Relaxed structures from a DFT study of a single Ag adatom on Ag(100)

They can include metastable forms and reference structures, such as a clean host or a free molecule. Learned potentials proposed many of the starting structures, and made any amorphous part.

A clean slab (Ag80), relaxed in r2SCAN+rVV10 with the first 32 atoms held:
80
Lattice="11.5315 0 0 0 11.5315 0 0 0 23.7" pbc="T T F"
Ag 0 0 2
Ag 2.883 0 2
Ag 5.766 0 2
Ag 8.649 0 2
Ag 0 2.883 2
Ag 2.883 2.883 2
Ag 5.766 2.883 2
Ag 8.649 2.883 2
Ag 0 5.766 2
Ag 2.883 5.766 2
Ag 5.766 5.766 2
Ag 8.649 5.766 2
Ag 0 8.649 2
Ag 2.883 8.649 2
Ag 5.766 8.649 2
Ag 8.649 8.649 2
Ag 1.441 1.441 4.038
Ag 4.324 1.441 4.038
Ag 7.207 1.441 4.038
Ag 10.09 1.441 4.038
Ag 1.441 4.324 4.038
Ag 4.324 4.324 4.038
Ag 7.207 4.324 4.038
Ag 10.09 4.324 4.038
Ag 1.441 7.207 4.038
Ag 4.324 7.207 4.038
Ag 7.207 7.207 4.038
Ag 10.09 7.207 4.038
Ag 1.441 10.09 4.038
Ag 4.324 10.09 4.038
Ag 7.207 10.09 4.038
Ag 10.09 10.09 4.038
Ag 0 0 6.08
Ag 2.883 0 6.08
Ag 5.766 0 6.08
Ag 8.649 0 6.08
Ag 0 2.883 6.08
Ag 2.883 2.883 6.08
Ag 5.766 2.883 6.08
Ag 8.649 2.883 6.08
Ag 0 5.766 6.08
Ag 2.883 5.766 6.08
Ag 5.766 5.766 6.08
Ag 8.649 5.766 6.08
Ag 0 8.649 6.08
Ag 2.883 8.649 6.08
Ag 5.766 8.649 6.08
Ag 8.649 8.649 6.08
Ag 1.441 1.441 8.124
Ag 4.324 1.441 8.124
Ag 7.207 1.441 8.124
Ag 10.09 1.441 8.124
Ag 1.441 4.324 8.124
Ag 4.324 4.324 8.124
Ag 7.207 4.324 8.124
Ag 10.09 4.324 8.124
Ag 1.441 7.207 8.124
Ag 4.324 7.207 8.124
Ag 7.207 7.207 8.124
Ag 10.09 7.207 8.124
Ag 1.441 10.09 8.124
Ag 4.324 10.09 8.124
Ag 7.207 10.09 8.124
Ag 10.09 10.09 8.124
Ag 0 0 10.126
Ag 2.883 0 10.126
Ag 5.766 0 10.126
Ag 8.649 0 10.126
Ag 0 2.883 10.126
Ag 2.883 2.883 10.126
Ag 5.766 2.883 10.126
Ag 8.649 2.883 10.126
Ag 0 5.766 10.126
Ag 2.883 5.766 10.126
Ag 5.766 5.766 10.126
Ag 8.649 5.766 10.126
Ag 0 8.649 10.126
Ag 2.883 8.649 10.126
Ag 5.766 8.649 10.126
Ag 8.649 8.649 10.126

A clean slab (Ag80), relaxed in PBEsol with the first 32 atoms held:
80
Lattice="11.467 0 0 0 11.467 0 0 0 23.5675" pbc="T T F"
Ag 0 0 1.989
Ag 2.867 0 1.989
Ag 5.734 0 1.989
Ag 8.6 0 1.989
Ag 0 2.867 1.989
Ag 2.867 2.867 1.989
Ag 5.734 2.867 1.989
Ag 8.6 2.867 1.989
Ag 0 5.734 1.989
Ag 2.867 5.734 1.989
Ag 5.734 5.734 1.989
Ag 8.6 5.734 1.989
Ag 0 8.6 1.989
Ag 2.867 8.6 1.989
Ag 5.734 8.6 1.989
Ag 8.6 8.6 1.989
Ag 1.433 1.433 4.016
Ag 4.3 1.433 4.016
Ag 7.167 1.433 4.016
Ag 10.034 1.433 4.016
Ag 1.433 4.3 4.016
Ag 4.3 4.3 4.016
Ag 7.167 4.3 4.016
Ag 10.034 4.3 4.016
Ag 1.433 7.167 4.016
Ag 4.3 7.167 4.016
Ag 7.167 7.167 4.016
Ag 10.034 7.167 4.016
Ag 1.433 10.034 4.016
Ag 4.3 10.034 4.016
Ag 7.167 10.034 4.016
Ag 10.034 10.034 4.016
Ag 0 0 6.045
Ag 2.867 0 6.045
Ag 5.734 0 6.045
Ag 8.6 0 6.045
Ag 0 2.867 6.045
Ag 2.867 2.867 6.045
Ag 5.734 2.867 6.045
Ag 8.6 2.867 6.045
Ag 0 5.734 6.045
Ag 2.867 5.734 6.045
Ag 5.734 5.734 6.045
Ag 8.6 5.734 6.045
Ag 0 8.6 6.045
Ag 2.867 8.6 6.045
Ag 5.734 8.6 6.045
Ag 8.6 8.6 6.045
Ag 1.433 1.433 8.076
Ag 4.3 1.433 8.076
Ag 7.167 1.433 8.076
Ag 10.034 1.433 8.076
Ag 1.433 4.3 8.076
Ag 4.3 4.3 8.076
Ag 7.167 4.3 8.076
Ag 10.034 4.3 8.076
Ag 1.433 7.167 8.076
Ag 4.3 7.167 8.076
Ag 7.167 7.167 8.076
Ag 10.034 7.167 8.076
Ag 1.433 10.034 8.076
Ag 4.3 10.034 8.076
Ag 7.167 10.034 8.076
Ag 10.034 10.034 8.076
Ag 0 0 10.058
Ag 2.867 0 10.058
Ag 5.734 0 10.058
Ag 8.6 0 10.058
Ag 0 2.867 10.058
Ag 2.867 2.867 10.058
Ag 5.734 2.867 10.058
Ag 8.6 2.867 10.058
Ag 0 5.734 10.058
Ag 2.867 5.734 10.058
Ag 5.734 5.734 10.058
Ag 8.6 5.734 10.058
Ag 0 8.6 10.058
Ag 2.867 8.6 10.058
Ag 5.734 8.6 10.058
Ag 8.6 8.6 10.058

A clean slab (Ag80), relaxed in RPBE with the first 32 atoms held:
80
Lattice="11.9102 0 0 0 11.9102 0 0 0 24.4783" pbc="T T F"
Ag 0 0 2.066
Ag 2.978 0 2.066
Ag 5.955 0 2.066
Ag 8.933 0 2.066
Ag 0 2.978 2.066
Ag 2.978 2.978 2.066
Ag 5.955 2.978 2.066
Ag 8.933 2.978 2.066
Ag 0 5.955 2.066
Ag 2.978 5.955 2.066
Ag 5.955 5.955 2.066
Ag 8.933 5.955 2.066
Ag 0 8.933 2.066
Ag 2.978 8.933 2.066
Ag 5.955 8.933 2.066
Ag 8.933 8.933 2.066
Ag 1.489 1.489 4.171
Ag 4.466 1.489 4.171
Ag 7.444 1.489 4.171
Ag 10.421 1.489 4.171
Ag 1.489 4.466 4.171
Ag 4.466 4.466 4.171
Ag 7.444 4.466 4.171
Ag 10.421 4.466 4.171
Ag 1.489 7.444 4.171
Ag 4.466 7.444 4.171
Ag 7.444 7.444 4.171
Ag 10.421 7.444 4.171
Ag 1.489 10.421 4.171
Ag 4.466 10.421 4.171
Ag 7.444 10.421 4.171
Ag 10.421 10.421 4.171
Ag 0 0 6.276
Ag 2.978 0 6.276
Ag 5.955 0 6.276
Ag 8.933 0 6.276
Ag 0 2.978 6.276
Ag 2.978 2.978 6.276
Ag 5.955 2.978 6.276
Ag 8.933 2.978 6.276
Ag 0 5.955 6.276
Ag 2.978 5.955 6.276
Ag 5.955 5.955 6.276
Ag 8.933 5.955 6.276
Ag 0 8.933 6.276
Ag 2.978 8.933 6.276
Ag 5.955 8.933 6.276
Ag 8.933 8.933 6.276
Ag 1.489 1.489 8.383
Ag 4.466 1.489 8.383
Ag 7.444 1.489 8.383
Ag 10.421 1.489 8.383
Ag 1.489 4.466 8.383
Ag 4.466 4.466 8.383
Ag 7.444 4.466 8.383
Ag 10.421 4.466 8.383
Ag 1.489 7.444 8.383
Ag 4.466 7.444 8.383
Ag 7.444 7.444 8.383
Ag 10.421 7.444 8.383
Ag 1.489 10.421 8.383
Ag 4.466 10.421 8.383
Ag 7.444 10.421 8.383
Ag 10.421 10.421 8.383
Ag 0 0 10.441
Ag 2.978 0 10.441
Ag 5.955 0 10.441
Ag 8.933 0 10.441
Ag 0 2.978 10.441
Ag 2.978 2.978 10.441
Ag 5.955 2.978 10.441
Ag 8.933 2.978 10.441
Ag 0 5.955 10.441
Ag 2.978 5.955 10.441
Ag 5.955 5.955 10.441
Ag 8.933 5.955 10.441
Ag 0 8.933 10.441
Ag 2.978 8.933 10.441
Ag 5.955 8.933 10.441
Ag 8.933 8.933 10.441
